Relaxed structures from a DFT study of these cases:
- (ethylcyclopentadienyl)(pyrrolyl)ruthenium adsorbed on a full inhibitor layer of acetic acid (bound by AcOH + OH* → C2H3O2* + H2O; 3.4 per nm²) on amorphous SiO2 with 4.1 OH per nm²
- the reaction O-H* + Ru(EtCp)(NC4H4) → O-Ru(EtCp)* + pyrrole (Ru(EtCp)(NC4H4) = (ethylcyclopentadienyl)(pyrrolyl)ruthenium) at a full inhibitor layer of acetic acid (bound by AcOH + OH* → C2H3O2* + H2O; 3.4 per nm²) on amorphous SiO2 with 4.1 OH per nm²
- the reaction [C2H3O2]* + Ru(EtCp)(NC4H4) → EtCp* + [C2H3O2]Ru(NC4H4) (Ru(EtCp)(NC4H4) = (ethylcyclopentadienyl)(pyrrolyl)ruthenium) at a full inhibitor layer of acetic acid (bound by AcOH + OH* → C2H3O2* + H2O; 3.4 per nm²) on amorphous SiO2 with 4.1 OH per nm²
- (ethylcyclopentadienyl)(pyrrolyl)ruthenium adsorbed on a full inhibitor layer of acetic acid (bound by AcOH + OH* → C2H3O2* + H2O; 3.4 per nm²), less one molecule per cell, on amorphous SiO2 with 4.1 OH per nm²
- the reaction O-H* + Ru(EtCp)(NC4H4) → O-Ru(EtCp)* + pyrrole (Ru(EtCp)(NC4H4) = (ethylcyclopentadienyl)(pyrrolyl)ruthenium) at a full inhibitor layer of acetic acid (bound by AcOH + OH* → C2H3O2* + H2O; 3.4 per nm²), less one molecule per cell, on amorphous SiO2 with 4.1 OH per nm²
- the reaction [C2H3O2]* + Ru(EtCp)(NC4H4) → EtCp* + [C2H3O2]Ru(NC4H4) (Ru(EtCp)(NC4H4) = (ethylcyclopentadienyl)(pyrrolyl)ruthenium) at a full inhibitor layer of acetic acid (bound by AcOH + OH* → C2H3O2* + H2O; 3.4 per nm²), less one molecule per cell, on amorphous SiO2 with 4.1 OH per nm²

They can include metastable forms and reference structures, such as a clean host or a free molecule. Learned potentials proposed many of the starting structures, and made any amorphous part.

A slab (C21H35NO65RuSi29), relaxed in r2SCAN+rVV10 with the first 34 atoms held:
152
Lattice="12.0481 0 0 -0.1842 12.0409 0 0 0 30" pbc="T T F"
H 6.495 8.504 6
H 1.397 2.37 6.221
H 5.891 4.253 6.189
H 11.44 11.547 6.235
O 0.269 11.591 6.618
O 0.771 2.226 6.933
O 8.161 3.645 7.092
H 10.633 4.226 7.212
Si 6.606 3.958 7.436
Si 6.571 8.685 7.449
Si 0.771 0.764 7.654
O 7.192 10.182 7.744
H 2.94 4.14 7.884
Si 9.444 3.98 8.027
O 5.941 2.668 8.148
O 7.549 7.546 8.092
O 5.076 8.57 8.086
O 2.237 0.405 8.21
O 6.488 5.182 8.481
O 9.145 0.083 8.704
O 11.695 0.874 8.784
O 9.067 5.368 8.81
O 3.884 10.753 8.875
O 9.703 2.679 8.951
Si 7.654 6.183 8.968
Si 7.948 10.878 9.001
Si 3.326 0.06 9.346
Si 10.2 1.178 9.301
Si 4.285 9.267 9.312
O 8.806 9.659 9.647
O 2.968 8.441 9.835
O 6.863 11.426 10.101
O 5.329 9.28 10.562
O 2.308 11.819 10.685
Si 3.003 4.3 9.328
O 2.995 5.894 9.473
O 4.469 1.166 9.662
Si 5.352 2.522 9.655
O 4.374 3.752 9.986
O 1.798 3.577 10.136
O 7.315 6.459 10.522
Si 2.843 7.025 10.588
O 6.541 2.652 10.758
O 10.344 1.113 10.908
Si 9.209 9.476 11.213
O 1.414 6.786 11.317
O 10.697 10.002 11.474
O 11.743 3.299 11.561
O 4.138 7.035 11.583
Si 1.316 3.319 11.665
O 9.013 7.967 11.739
Si 7.117 11.487 11.708
O 9.044 3.186 11.769
Si 10.464 2.388 11.916
Si 4.978 8.399 11.918
Si 7.596 2.471 11.965
Si 7.674 7.078 11.964
Si 2.003 0.289 12.135
O 7.907 0.89 12.058
O 8.2 10.377 12.087
O 1.959 1.92 12.212
O 0.321 11.811 12.365
O 6.414 7.958 12.523
O 1.759 4.572 12.621
O 5.89 11.26 12.743
Si 1.222 6.106 12.794
Si 11.412 10.601 12.795
O 4.005 9.253 12.88
O 7.978 5.928 13.044
O 2.758 11.617 13.249
O 10.756 1.845 13.409
O 7.032 2.865 13.44
O 11.759 6.06 13.407
O 0.205 9.347 13.36
O 1.954 7.228 13.726
O 10.293 11.262 13.798
Si 3.358 10.281 13.954
H 5.504 4.924 14.102
Si 10.222 0.706 14.402
Si 1.138 8.495 14.376
Si 5.899 11.375 14.378
Si 8.537 5.729 14.548
H 5.056 6.566 14.534
O 9.155 4.243 14.649
O 8.689 1.078 14.736
O 6.116 0.873 14.806
Si 7.322 1.941 14.753
C 5.158 5.552 14.927
Si 11.288 6.51 14.909
O 9.71 6.822 14.864
O 2.287 9.501 14.882
O 7.167 10.488 14.947
O 4.54 10.747 14.941
H 4.197 5.198 15.292
O 0.092 7.805 15.418
H 9.359 3.919 15.556
O 1.585 4.936 15.577
H 9.524 9.623 15.61
O 7.403 6.039 15.675
O 10.972 0.827 15.864
O 0.157 11.124 15.904
O 11.47 5.302 16.028
C 6.167 5.544 16.028
O 7.168 2.789 16.134
C 0.6 4.66 16.219
H 5.725 8.765 16.215
C 7.726 10.601 16.188
H 8.336 8.574 16.348
C 8.78 9.57 16.407
C 11.562 11.951 16.497
H 3.316 7.617 16.569
H 11.715 2.946 17.035
O 7.389 11.449 16.974
O 9.141 3.19 17.112
C 5.355 8.354 17.142
C 7.973 2.884 17.219
O 5.982 5.183 17.153
H 2.227 11.035 17.172
H 4.926 0.054 17.347
C 0.498 3.612 17.272
C 4.074 7.747 17.328
H 1.436 3.07 17.351
H 9.246 9.712 17.378
C 11.716 0.076 17.983
C 2.859 11.086 18.046
C 4.171 11.634 18.136
H 0.256 4.085 18.226
H 3.29 4.697 18.207
H 10.79 0.544 18.31
H 0.506 0.711 18.278
C 6.052 8.295 18.389
H 6.963 1.536 18.466
C 7.263 2.587 18.487
H 6.358 3.193 18.532
H 11.68 11.149 18.455
H 7.046 8.667 18.586
Ru 4.248 9.486 18.607
H 1.924 6.749 18.736
C 3.967 7.319 18.686
C 3.15 5.031 19.237
H 7.908 2.783 19.338
C 2.847 6.532 19.282
C 5.193 7.665 19.336
C 2.555 10.596 19.351
C 4.583 11.438 19.485
H 2.344 4.452 19.692
H 1.644 10.132 19.697
H 4.072 4.811 19.777
H 5.51 11.737 19.949
N 3.6 10.814 20.229
H 2.686 6.848 20.316
H 5.42 7.486 20.376

A slab (C21H35NO65RuSi29), relaxed in r2SCAN+rVV10 with the first 34 atoms held:
152
Lattice="12.0481 0 0 -0.1842 12.0409 0 0 0 30" pbc="T T F"
H 6.495 8.504 6
H 1.397 2.37 6.221
H 5.891 4.253 6.189
H 11.44 11.547 6.236
O 0.269 11.591 6.618
O 0.771 2.226 6.933
O 8.161 3.645 7.092
H 10.633 4.226 7.212
Si 6.606 3.958 7.436
Si 6.571 8.685 7.449
Si 0.771 0.764 7.654
O 7.192 10.182 7.744
H 2.94 4.14 7.884
Si 9.444 3.98 8.027
O 5.941 2.668 8.148
O 7.549 7.546 8.092
O 5.076 8.57 8.086
O 2.237 0.405 8.21
O 6.488 5.182 8.481
O 9.145 0.083 8.704
O 11.695 0.874 8.784
O 9.067 5.368 8.81
O 3.884 10.753 8.875
O 9.703 2.679 8.951
Si 7.654 6.183 8.968
Si 7.948 10.878 9.001
Si 3.326 0.06 9.346
Si 10.2 1.178 9.301
Si 4.285 9.267 9.312
O 8.806 9.659 9.647
O 2.968 8.441 9.835
O 6.863 11.426 10.101
O 5.329 9.28 10.562
O 2.308 11.819 10.685
Si 3 4.299 9.327
O 2.994 5.893 9.473
O 4.472 1.165 9.662
Si 5.351 2.524 9.656
O 4.37 3.751 9.986
O 1.792 3.575 10.131
O 7.313 6.46 10.521
Si 2.843 7.025 10.585
O 6.54 2.663 10.76
O 10.339 1.109 10.908
Si 9.204 9.478 11.215
O 1.412 6.786 11.313
O 10.692 10.001 11.478
O 11.742 3.291 11.567
O 4.136 7.036 11.583
Si 1.315 3.314 11.661
O 9.006 7.97 11.744
Si 7.112 11.487 11.708
O 9.046 3.181 11.777
Si 10.465 2.378 11.922
Si 4.973 8.402 11.921
O 7.897 0.891 12.05
Si 7.594 2.473 11.967
Si 7.669 7.079 11.965
Si 2.003 0.291 12.134
O 8.203 10.385 12.092
O 1.966 1.922 12.21
O 0.315 11.817 12.324
O 6.409 7.959 12.524
O 1.76 4.57 12.612
O 5.888 11.256 12.747
Si 1.224 6.101 12.787
Si 11.427 10.606 12.783
O 4 9.25 12.89
O 7.974 5.925 13.042
O 2.758 11.61 13.238
O 0.231 9.357 13.344
O 10.762 1.825 13.41
O 7.031 2.858 13.446
O 11.759 6.068 13.396
O 1.963 7.222 13.718
O 10.349 11.243 13.844
Si 3.349 10.285 13.959
H 5.517 4.862 14.095
Si 10.224 0.695 14.413
Si 1.148 8.487 14.355
Si 5.892 11.369 14.382
Si 8.544 5.711 14.54
H 5.087 6.514 14.508
O 9.188 4.236 14.619
O 8.679 1.043 14.701
O 6.111 0.867 14.814
Si 7.326 1.923 14.75
C 5.173 5.503 14.911
Si 11.287 6.513 14.897
O 9.707 6.815 14.862
O 2.275 9.503 14.891
O 4.531 10.745 14.947
O 7.154 10.472 14.95
H 4.206 5.164 15.273
O 0.086 7.818 15.396
H 9.39 3.902 15.524
O 1.593 4.953 15.511
O 0.882 0.001 15.567
H 9.488 9.547 15.592
O 7.413 5.989 15.679
O 10.872 0.817 15.924
O 11.493 5.318 16.027
C 6.174 5.489 16.02
O 7.213 2.763 16.14
C 0.638 4.7 16.205
H 5.744 8.658 16.169
C 7.732 10.583 16.182
C 0.017 0.337 16.338
H 8.282 8.539 16.356
C 8.755 9.522 16.4
H 3.269 7.664 16.505
O 7.435 11.453 16.96
O 9.2 3.194 17.074
O 5.983 5.12 17.14
C 5.354 8.244 17.087
H 2.505 11.16 17.125
C 8.039 2.87 17.206
H 1.501 3.105 17.306
H 11.744 3.121 17.266
C 0.605 3.719 17.325
C 4.037 7.715 17.262
H 9.237 9.663 17.364
H 5.071 12.007 17.446
C 0.093 0.256 17.83
C 3.092 11.122 18.03
H 11.825 11.249 18.111
H 1.08 0.554 18.175
C 4.434 11.563 18.194
H 11.359 0.845 18.3
H 0.558 4.267 18.269
C 6.047 8.106 18.329
H 7.068 1.517 18.48
C 7.364 2.569 18.491
H 7.065 8.403 18.533
H 6.457 3.171 18.558
C 3.921 7.266 18.61
Ru 4.33 9.404 18.583
H 3.041 6.824 19.052
H 8.03 2.769 19.325
C 5.164 7.506 19.279
C 2.696 10.607 19.301
C 4.775 11.286 19.549
H 1.738 10.202 19.592
H 5.705 11.492 20.058
N 3.716 10.714 20.231
H 5.876 6.124 20.709
C 5.508 7.157 20.691
H 6.344 7.786 21.009
H 3.526 6.637 21.416
H 3.969 8.334 21.647
C 4.347 7.311 21.668
H 4.665 7.074 22.684

A slab (C21H35NO65RuSi29), relaxed in r2SCAN+rVV10 with the first 34 atoms held:
152
Lattice="12.0481 0 0 -0.1842 12.0409 0 0 0 30" pbc="T T F"
H 6.495 8.504 6
H 1.397 2.37 6.221
H 5.891 4.253 6.189
H 11.44 11.547 6.235
O 0.269 11.591 6.618
O 0.771 2.226 6.933
O 8.161 3.645 7.092
H 10.633 4.226 7.212
Si 6.606 3.958 7.436
Si 6.571 8.685 7.449
Si 0.771 0.764 7.654
O 7.192 10.182 7.744
H 2.94 4.14 7.884
Si 9.444 3.98 8.027
O 5.941 2.668 8.148
O 7.549 7.546 8.092
O 5.076 8.57 8.086
O 2.237 0.405 8.21
O 6.488 5.182 8.481
O 9.145 0.083 8.704
O 11.695 0.874 8.784
O 9.067 5.368 8.81
O 3.884 10.753 8.875
O 9.703 2.679 8.951
Si 7.654 6.183 8.968
Si 7.948 10.878 9.001
Si 3.326 0.06 9.346
Si 10.2 1.178 9.301
Si 4.285 9.267 9.312
O 8.806 9.659 9.647
O 2.968 8.441 9.835
O 6.863 11.426 10.101
O 5.329 9.28 10.562
O 2.308 11.819 10.685
Si 3.002 4.299 9.328
O 2.999 5.894 9.471
O 4.471 1.165 9.662
Si 5.352 2.522 9.656
O 4.372 3.75 9.987
O 1.795 3.578 10.133
O 7.311 6.46 10.52
Si 2.842 7.024 10.584
O 6.543 2.658 10.757
O 10.339 1.111 10.908
Si 9.203 9.477 11.215
O 1.41 6.781 11.307
O 10.69 10.002 11.481
O 11.744 3.291 11.564
O 4.134 7.036 11.584
Si 1.316 3.314 11.662
O 9.006 7.968 11.743
Si 7.112 11.489 11.708
O 9.046 3.182 11.778
Si 10.465 2.38 11.923
Si 4.974 8.401 11.919
Si 7.595 2.472 11.966
Si 7.668 7.078 11.964
Si 1.999 0.29 12.133
O 7.903 0.891 12.053
O 8.195 10.379 12.091
O 1.968 1.921 12.211
O 0.309 11.824 12.328
O 6.409 7.958 12.525
O 1.759 4.569 12.616
O 5.885 11.268 12.745
Si 1.218 6.1 12.782
Si 11.419 10.614 12.788
O 4.005 9.254 12.885
O 7.967 5.923 13.04
O 2.747 11.607 13.245
O 0.23 9.369 13.348
O 10.763 1.833 13.413
O 7.023 2.862 13.441
O 11.753 6.06 13.392
O 1.953 7.222 13.712
O 10.323 11.255 13.828
Si 3.351 10.282 13.958
H 5.509 4.873 14.105
Si 10.222 0.704 14.417
Si 1.144 8.491 14.355
Si 5.892 11.378 14.38
Si 8.534 5.714 14.539
H 5.069 6.524 14.506
O 9.168 4.236 14.626
O 8.681 1.071 14.712
O 6.113 0.874 14.821
Si 7.321 1.938 14.751
C 5.161 5.517 14.917
Si 11.281 6.511 14.892
O 9.701 6.814 14.854
O 2.29 9.485 14.888
O 7.155 10.481 14.946
O 4.532 10.753 14.944
H 4.196 5.175 15.282
O 0.077 7.817 15.387
H 9.375 3.909 15.533
O 1.592 4.967 15.553
H 9.493 9.539 15.568
O 0.56 11.686 15.634
O 7.404 6.006 15.676
O 10.892 0.802 15.916
O 11.479 5.315 16.022
C 6.162 5.52 16.026
O 7.189 2.785 16.137
C 0.621 4.697 16.217
H 5.751 8.717 16.195
C 7.746 10.582 16.172
H 8.279 8.531 16.318
C 11.949 0.083 16.377
C 8.76 9.509 16.376
H 3.286 7.703 16.48
O 7.466 11.451 16.959
O 9.173 3.215 17.084
C 5.341 8.314 17.108
H 2.507 11.233 17.057
C 8.011 2.893 17.208
H 11.732 3.056 17.179
O 5.968 5.174 17.154
H 1.48 3.115 17.343
C 0.559 3.692 17.316
C 4.027 7.779 17.26
H 9.246 9.628 17.34
H 5.27 0.033 17.42
H 1.248 7.117 17.618
C 11.723 11.978 17.861
C 3.093 11.205 17.964
H 0.392 11.24 18.21
C 4.428 11.653 18.162
H 10.708 11.733 18.174
H 0.101 0.902 18.314
H 0.421 4.219 18.263
C 6.003 8.221 18.372
H 7.048 1.535 18.48
C 7.328 2.592 18.489
H 6.413 3.181 18.546
C 3.868 7.346 18.614
H 7.01 8.542 18.591
Ru 4.272 9.499 18.562
C 1.343 7.224 18.7
H 1.268 8.288 18.933
H 2.741 5.597 18.96
N 2.547 10.72 19.143
H 0.501 6.704 19.162
C 2.671 6.667 19.199
H 7.985 2.804 19.326
C 5.095 7.618 19.293
C 4.721 11.416 19.535
C 3.544 10.84 20.094
H 5.646 11.626 20.05
H 2.724 6.743 20.288
H 5.293 7.406 20.333
H 3.365 10.549 21.117

A slab (C10H22O65Si29), relaxed in r2SCAN+rVV10 with the first 34 atoms held:
126
Lattice="12.0481 0 0 -0.1842 12.0409 0 0 0 27.5" pbc="T T F"
H 6.495 8.504 6
H 1.397 2.37 6.221
H 5.891 4.253 6.189
H 11.44 11.547 6.235
O 0.269 11.591 6.618
O 0.771 2.226 6.933
O 8.161 3.645 7.092
H 10.633 4.226 7.212
Si 6.606 3.958 7.436
Si 6.571 8.685 7.449
Si 0.771 0.764 7.654
O 7.192 10.182 7.743
H 2.94 4.14 7.884
Si 9.444 3.98 8.027
O 5.941 2.668 8.148
O 7.549 7.546 8.092
O 5.076 8.57 8.086
O 2.237 0.405 8.21
O 6.488 5.182 8.481
O 9.145 0.083 8.704
O 11.695 0.874 8.784
O 9.067 5.368 8.81
O 3.884 10.753 8.875
O 9.703 2.679 8.951
Si 7.654 6.183 8.968
Si 7.948 10.878 9
Si 3.326 0.06 9.347
Si 10.2 1.178 9.301
Si 4.285 9.267 9.312
O 8.806 9.659 9.647
O 2.968 8.441 9.835
O 6.863 11.426 10.101
O 5.329 9.28 10.562
O 2.308 11.819 10.685
Si 3.002 4.296 9.329
O 2.998 5.89 9.475
O 4.473 1.163 9.66
Si 5.353 2.52 9.655
O 4.373 3.748 9.988
O 1.794 3.571 10.132
O 7.306 6.457 10.519
Si 2.843 7.024 10.584
O 6.544 2.647 10.759
O 10.338 1.105 10.908
Si 9.2 9.474 11.215
O 1.411 6.787 11.307
O 10.688 9.99 11.487
O 11.746 3.281 11.573
O 4.134 7.039 11.585
Si 1.319 3.308 11.663
O 9.004 7.963 11.738
Si 7.108 11.485 11.711
O 9.049 3.178 11.767
Si 10.465 2.372 11.924
Si 4.971 8.405 11.923
Si 7.601 2.466 11.963
Si 7.663 7.079 11.959
Si 1.999 0.286 12.135
O 7.905 0.884 12.07
O 8.194 10.376 12.091
O 1.971 1.918 12.213
O 0.307 11.815 12.301
O 6.408 7.959 12.523
O 1.76 4.57 12.607
O 5.879 11.262 12.746
Si 1.222 6.1 12.78
Si 11.423 10.612 12.784
O 4.005 9.245 12.903
O 7.964 5.924 13.037
O 2.756 11.594 13.227
O 10.739 1.829 13.42
O 7.049 2.866 13.441
O 11.755 6.069 13.387
O 0.237 9.374 13.36
O 1.959 7.22 13.713
O 10.338 11.25 13.841
Si 3.351 10.284 13.969
H 5.574 4.837 14.111
Si 10.226 0.698 14.434
H 5.095 6.502 14.378
Si 1.154 8.486 14.358
Si 5.887 11.379 14.384
Si 8.54 5.725 14.531
O 9.176 4.248 14.626
O 6.123 0.88 14.804
O 8.695 1.073 14.785
Si 7.328 1.943 14.756
O 9.704 6.828 14.846
C 5.188 5.528 14.863
Si 11.283 6.518 14.886
O 2.281 9.497 14.906
O 7.158 10.483 14.937
O 4.528 10.757 14.958
H 4.214 5.201 15.216
O 0.96 0.207 15.262
O 0.086 7.814 15.393
H 9.381 3.92 15.53
O 1.561 4.898 15.489
O 7.417 6.02 15.678
H 9.44 9.587 15.72
O 10.94 0.761 15.929
O 11.472 5.316 16.012
C 6.14 5.642 16.009
O 7.161 2.832 16.119
C 0.162 0.344 16.155
C 0.596 4.656 16.172
C 7.609 10.549 16.223
H 8.229 8.532 16.411
C 8.666 9.531 16.486
O 7.176 11.345 17.016
O 9.144 3.205 17.091
C 7.966 2.943 17.202
H 1.405 3.004 17.23
H 11.652 3.068 17.173
O 5.868 5.479 17.164
C 0.526 3.642 17.262
H 9.083 9.675 17.479
C 0.413 0.054 17.598
H 11.774 11.156 17.845
H 1.294 11.988 17.78
H 12.02 0.825 18.228
H 0.482 4.161 18.222
H 6.804 1.738 18.473
C 7.237 2.741 18.477
H 6.417 3.46 18.519
H 7.907 2.869 19.321

A slab (C10H22O65Si29), relaxed in r2SCAN+rVV10 with the first 34 atoms held:
126
Lattice="12.0481 0 0 -0.1842 12.0409 0 0 0 27.5" pbc="T T F"
H 6.495 8.504 6
H 1.397 2.37 6.221
H 5.891 4.253 6.189
H 11.44 11.547 6.235
O 0.269 11.591 6.618
O 0.771 2.226 6.933
O 8.161 3.645 7.092
H 10.633 4.226 7.212
Si 6.606 3.958 7.436
Si 6.571 8.685 7.449
Si 0.771 0.764 7.654
O 7.192 10.182 7.743
H 2.94 4.14 7.884
Si 9.444 3.98 8.027
O 5.941 2.668 8.148
O 7.549 7.546 8.092
O 5.076 8.57 8.086
O 2.237 0.405 8.21
O 6.488 5.182 8.481
O 9.145 0.083 8.704
O 11.695 0.874 8.784
O 9.067 5.368 8.81
O 3.884 10.753 8.875
O 9.703 2.679 8.951
Si 7.654 6.183 8.968
Si 7.948 10.878 9
Si 3.326 0.06 9.347
Si 10.2 1.178 9.301
Si 4.285 9.267 9.312
O 8.806 9.659 9.647
O 2.968 8.441 9.835
O 6.863 11.426 10.101
O 5.329 9.28 10.562
O 2.308 11.819 10.685
Si 3.003 4.295 9.33
O 2.994 5.889 9.476
O 4.472 1.164 9.658
Si 5.353 2.52 9.657
O 4.376 3.75 9.988
O 1.796 3.566 10.132
O 7.306 6.457 10.519
Si 2.841 7.025 10.585
O 6.543 2.643 10.763
O 10.337 1.104 10.908
Si 9.199 9.472 11.215
O 1.409 6.791 11.309
O 10.687 9.988 11.485
O 11.745 3.28 11.572
O 4.134 7.038 11.584
Si 1.319 3.308 11.663
O 9.004 7.961 11.737
Si 7.107 11.483 11.712
O 9.049 3.176 11.763
Si 10.465 2.371 11.924
Si 4.971 8.405 11.923
Si 7.603 2.463 11.966
Si 7.663 7.077 11.96
Si 1.997 0.286 12.135
O 7.907 0.881 12.072
O 8.192 10.373 12.09
O 1.97 1.918 12.213
O 0.305 11.815 12.293
O 6.408 7.959 12.522
O 1.758 4.572 12.604
O 5.878 11.262 12.746
Si 1.219 6.101 12.781
Si 11.424 10.611 12.781
O 4.005 9.243 12.904
O 7.963 5.92 13.035
O 2.756 11.591 13.224
O 10.739 1.827 13.42
O 7.054 2.861 13.446
O 11.751 6.071 13.386
O 0.241 9.375 13.354
O 1.958 7.221 13.714
O 10.343 11.249 13.84
Si 3.35 10.283 13.969
H 5.594 4.81 14.082
H 5.097 6.475 14.327
Si 10.232 0.695 14.437
Si 1.152 8.487 14.357
Si 5.889 11.375 14.385
Si 8.538 5.716 14.529
O 9.188 4.244 14.613
O 6.13 0.876 14.807
O 8.702 1.069 14.791
Si 7.335 1.938 14.761
C 5.191 5.506 14.822
O 9.698 6.823 14.849
Si 11.278 6.518 14.886
O 2.278 9.5 14.906
O 7.16 10.476 14.931
O 4.528 10.757 14.957
O 0.973 0.266 15.223
H 4.213 5.176 15.164
O 0.079 7.819 15.389
H 9.396 3.907 15.514
O 1.564 4.917 15.479
O 7.411 5.993 15.675
H 9.446 9.591 15.717
O 10.951 0.753 15.929
O 11.476 5.32 16.015
C 6.12 5.638 15.984
C 0.187 0.367 16.13
O 7.166 2.829 16.124
C 0.608 4.673 16.174
C 7.605 10.536 16.221
H 8.245 8.525 16.41
C 8.672 9.528 16.483
O 7.157 11.321 17.016
O 9.163 3.198 17.071
O 5.82 5.506 17.135
C 7.98 2.966 17.197
H 11.722 3.041 17.152
H 1.474 3.085 17.281
C 0.557 3.67 17.273
H 9.087 9.679 17.477
C 0.474 0.063 17.564
H 1.362 12.027 17.721
H 11.87 11.145 17.804
H 0.026 0.811 18.217
H 0.44 4.192 18.226
H 6.818 1.832 18.534
C 7.254 2.833 18.483
H 6.435 3.556 18.49
H 7.928 3.004 19.318

A slab (C10H22O65Si29), relaxed in r2SCAN+rVV10 with the first 34 atoms held:
126
Lattice="12.0481 0 0 -0.1842 12.0409 0 0 0 27.5" pbc="T T F"
H 6.495 8.504 6
H 1.397 2.37 6.221
H 5.891 4.253 6.189
H 11.44 11.547 6.235
O 0.269 11.591 6.618
O 0.771 2.226 6.933
O 8.161 3.645 7.092
H 10.633 4.226 7.212
Si 6.606 3.958 7.436
Si 6.571 8.685 7.449
Si 0.771 0.764 7.654
O 7.192 10.182 7.743
H 2.94 4.14 7.884
Si 9.444 3.98 8.027
O 5.941 2.668 8.148
O 7.549 7.546 8.092
O 5.076 8.57 8.086
O 2.237 0.405 8.21
O 6.488 5.182 8.481
O 9.145 0.083 8.704
O 11.695 0.874 8.784
O 9.067 5.368 8.81
O 3.884 10.753 8.875
O 9.703 2.679 8.951
Si 7.654 6.183 8.968
Si 7.948 10.878 9
Si 3.326 0.06 9.347
Si 10.2 1.178 9.301
Si 4.285 9.267 9.312
O 8.806 9.659 9.647
O 2.968 8.441 9.835
O 6.863 11.426 10.101
O 5.329 9.28 10.562
O 2.308 11.819 10.685
Si 3 4.298 9.33
O 2.987 5.893 9.466
O 4.471 1.165 9.66
Si 5.353 2.521 9.659
O 4.372 3.75 9.985
O 1.793 3.585 10.147
O 7.313 6.454 10.519
Si 2.845 7.022 10.583
O 6.532 2.638 10.779
O 10.329 1.102 10.911
Si 9.216 9.487 11.208
O 1.415 6.784 11.316
O 10.7 10.017 11.482
O 11.742 3.266 11.58
O 4.145 7.025 11.568
Si 1.315 3.312 11.675
O 9.024 7.975 11.713
Si 7.112 11.477 11.709
O 9.036 3.179 11.776
Si 10.45 2.371 11.924
Si 7.685 7.09 11.947
Si 4.978 8.388 11.915
Si 7.589 2.461 11.988
Si 2.012 0.293 12.138
O 7.894 0.876 12.089
O 8.214 10.384 12.089
O 1.983 1.925 12.218
O 0.32 11.828 12.323
O 6.422 7.961 12.515
O 1.729 4.57 12.635
O 5.883 11.214 12.733
Si 1.213 6.109 12.792
Si 11.42 10.631 12.79
O 3.99 9.221 12.886
O 8.055 5.968 13.036
O 2.781 11.598 13.224
O 10.691 1.856 13.437
O 11.745 6.092 13.41
O 0.213 9.384 13.378
O 7.071 2.841 13.48
O 1.951 7.232 13.721
O 10.34 11.278 13.848
Si 3.356 10.27 13.949
Si 1.147 8.5 14.363
Si 5.905 11.309 14.369
Si 10.209 0.716 14.457
O 5.593 5.501 14.625
Si 8.402 6.013 14.609
O 6.116 0.81 14.789
Si 7.291 1.903 14.789
O 8.686 1.076 14.86
Si 11.27 6.562 14.903
O 9.713 6.951 14.861
O 2.273 9.517 14.9
O 7.205 10.444 14.908
O 4.546 10.69 14.947
O 8.764 4.534 15.116
O 1 0.388 15.214
H 4.622 3.158 15.257
C 5.91 6.433 15.319
O 0.105 7.832 15.424
O 7.219 6.795 15.467
O 1.537 4.941 15.587
H 9.519 9.843 15.775
O 10.959 0.772 15.936
H 3.958 7.014 15.896
H 5.154 8.348 15.882
H 8.426 4.233 15.968
O 11.422 5.348 16.021
C 0.205 0.41 16.119
C 4.987 7.294 16.109
O 7.152 2.755 16.177
C 0.54 4.694 16.22
C 7.534 10.487 16.236
C 4.75 3.089 16.339
H 8.495 8.639 16.524
C 8.76 9.698 16.542
H 4.586 2.048 16.625
C 6.133 3.507 16.709
H 4.032 3.749 16.816
O 6.863 11.092 17.031
H 11.585 3.061 17.138
H 5.207 7.15 17.169
H 1.323 3.056 17.323
C 0.427 3.669 17.3
O 6.431 4.417 17.433
C 0.494 0.021 17.532
H 9.126 9.965 17.529
H -0.118 11.071 17.701
H 1.383 12.015 17.693
H 0.014 0.702 18.233
H 0.301 4.176 18.259
